Relaxed surfaces of Ag2CdSiO4 (I-4)

Miller indices refer to the conventional cell with roughly a = 5.9 Å, c = 6.4 Å. A slab's termination, or an adsorbate's site, needn't be the most stable one. Unless it was free, the lattice is the bulk crystal's, which may come from another functional.

A (100) slab (8 Ag, 4 Cd, 16 O and 4 Si atoms), relaxed in r2SCAN+rVV10 with the first 12 atoms held:
32
Lattice="5.8185 0 0 0 6.1814 0 0 0 25.1341" pbc="T T F"
Ag 0 0 11.112
Ag 2.909 1.545 11.112
Cd 0 3.091 11.112
Si 2.909 4.636 11.112
O 1.906 3.69 12
O 3.797 5.582 12.116
O 4.931 2.491 13.019
O 1.003 0.6 13.134
Cd 2.909 0 14.022
Si 0 1.545 14.022
Ag 2.909 3.091 14.022
Ag 0 4.636 14.022
O 0.658 0.513 7.31
O 4.859 2.79 7.347
Ag 5.722 4.703 7.478
Si 5.61 1.621 8.201
Cd 2.535 0.425 8.34
Ag 2.8 3.29 8.252
O 4.494 0.771 9.06
O 0.929 2.273 9.22
O 1.945 5.497 10.108
O 3.93 3.697 10.256
O 4.798 0.606 14.878
O 0.964 2.406 15.026
O 1.98 5.363 15.915
O 4.234 3.862 16.074
Cd 0.375 3.516 16.794
Ag 0.109 0.199 16.882
Si 3.118 4.712 16.934
Ag 3.006 1.612 17.656
O 2.251 3.603 17.824
O 3.868 5.88 17.787

A (001) slab (16 Ag, 8 Cd, 32 O and 8 Si atoms), relaxed in r2SCAN+rVV10 with the first 20 atoms held:
64
Lattice="8.2286 0 0 0 8.2286 0 0 0 26.7627" pbc="T T F"
Si 2.057 2.057 11.836
Ag 6.171 2.057 11.836
Ag 2.057 6.171 11.836
Si 6.171 6.171 11.836
O 3.394 1.975 12.782
O 0.72 2.139 12.782
O 7.508 6.09 12.782
O 4.834 6.253 12.782
Ag 0 0 13.381
Cd 4.114 0 13.381
Cd 0 4.114 13.381
Ag 4.114 4.114 13.381
O 6.09 0.72 13.981
O 6.253 3.394 13.981
O 1.975 4.834 13.981
O 2.139 7.508 13.981
Ag 2.057 2.057 14.927
Si 6.171 2.057 14.927
Si 2.057 6.171 14.927
Ag 6.171 6.171 14.927
Ag 0 0 7.501
O 5.903 0.911 7.453
O 2.326 7.317 7.453
Cd 4.114 0 7.582
O 5.843 3.623 7.991
O 2.385 4.605 7.991
Ag 1.042 3.056 8.347
Ag 7.187 5.173 8.347
Si 6.134 2.134 8.557
Si 2.094 6.095 8.557
O 7.691 1.815 9.051
O 0.538 6.413 9.051
O 5.08 1.987 9.817
Cd 4.114 4.114 9.776
O 3.149 6.241 9.817
Cd 0 0 10.443
Ag 4.114 0 10.399
Ag 0 4.114 10.663
O 1.943 0.704 10.914
O 2.149 3.43 10.922
O 6.08 4.799 10.922
O 6.286 7.524 10.914
O 7.539 1.956 15.837
O 4.809 2.115 15.839
O 3.42 6.113 15.839
O 0.689 6.273 15.837
Ag 4.114 0 16.141
Ag 0 4.114 16.253
Cd 4.114 4.114 16.433
Cd 0 0 16.639
O 2.159 3.104 16.978
O 6.07 5.124 16.978
O 1.91 0.504 17.638
O 6.318 7.725 17.638
Si 2.08 2.03 18.227
Si 6.149 6.199 18.227
Ag 5.143 1.046 18.506
Ag 3.086 7.182 18.506
O 3.457 2.165 19.132
Cd 0 4.114 19.11
O 4.772 6.063 19.132
O 0.786 2.318 19.168
O 7.442 5.911 19.168
Ag 4.114 4.114 19.28
